Relaxed surfaces of LiIn3 (Pnma)

Miller indices refer to the conventional cell with roughly a = 7.3 Å, b = 4.8 Å, c = 11.2 Å. A slab's termination, or an adsorbate's site, needn't be the most stable one. Unless it was free, the lattice is the bulk crystal's, which may come from another functional.

A (210) slab (48 In and 16 Li atoms), relaxed in r2SCAN with the first 28 atoms held:
64
Lattice="11.197 0 0 0 12.0195 0 0 0 25.2295" pbc="T T F"
Li 3.649 5.487 10.506
Li 1.95 11.496 10.506
In 4.705 2.287 10.733
In 0.893 8.296 10.733
In 0.387 5.22 10.815
In 5.211 11.23 10.815
In 10.81 1.674 11.443
In 5.986 7.684 11.443
In 6.492 4.608 11.525
In 10.304 10.618 11.525
Li 7.548 1.408 11.751
Li 9.247 7.418 11.751
In 9.23 4.099 12.115
In 7.565 10.109 12.115
In 3.632 0.233 13.114
In 1.967 6.243 13.114
Li 1.95 2.924 13.478
Li 3.649 8.934 13.478
In 4.705 5.734 13.705
In 0.893 11.744 13.705
In 5.211 2.658 13.787
In 0.387 8.668 13.787
In 10.81 5.122 14.415
In 5.986 11.131 14.415
In 10.304 2.046 14.497
In 6.492 8.056 14.497
Li 7.548 4.856 14.723
Li 9.247 10.865 14.723
In 3.722 5.293 7.399
In 1.876 11.303 7.399
In 0.921 4.646 7.698
In 4.678 10.656 7.698
In 0.434 1.754 7.809
Li 3.577 1.908 7.817
In 5.164 7.764 7.809
Li 2.021 7.917 7.817
In 6.063 3.799 8.333
In 10.732 9.808 8.333
In 6.515 0.849 8.567
In 10.281 6.859 8.567
Li 9.304 3.653 8.896
Li 7.492 9.663 8.896
In 9.342 0.351 9.015
In 7.453 6.361 9.015
In 1.968 2.817 10.19
In 3.631 8.826 10.19
In 7.566 1.516 15.039
In 9.229 7.526 15.039
In 3.744 3.981 16.214
In 1.855 9.991 16.214
Li 3.705 0.679 16.334
Li 1.893 6.689 16.334
In 0.916 3.483 16.662
In 4.682 9.493 16.662
In 0.465 0.534 16.897
In 5.134 6.544 16.897
Li 9.176 2.425 17.412
In 6.033 2.578 17.421
Li 7.62 8.434 17.412
In 10.763 8.588 17.421
In 10.276 5.696 17.532
In 6.519 11.706 17.532
In 7.475 5.049 17.831
In 9.321 11.059 17.831
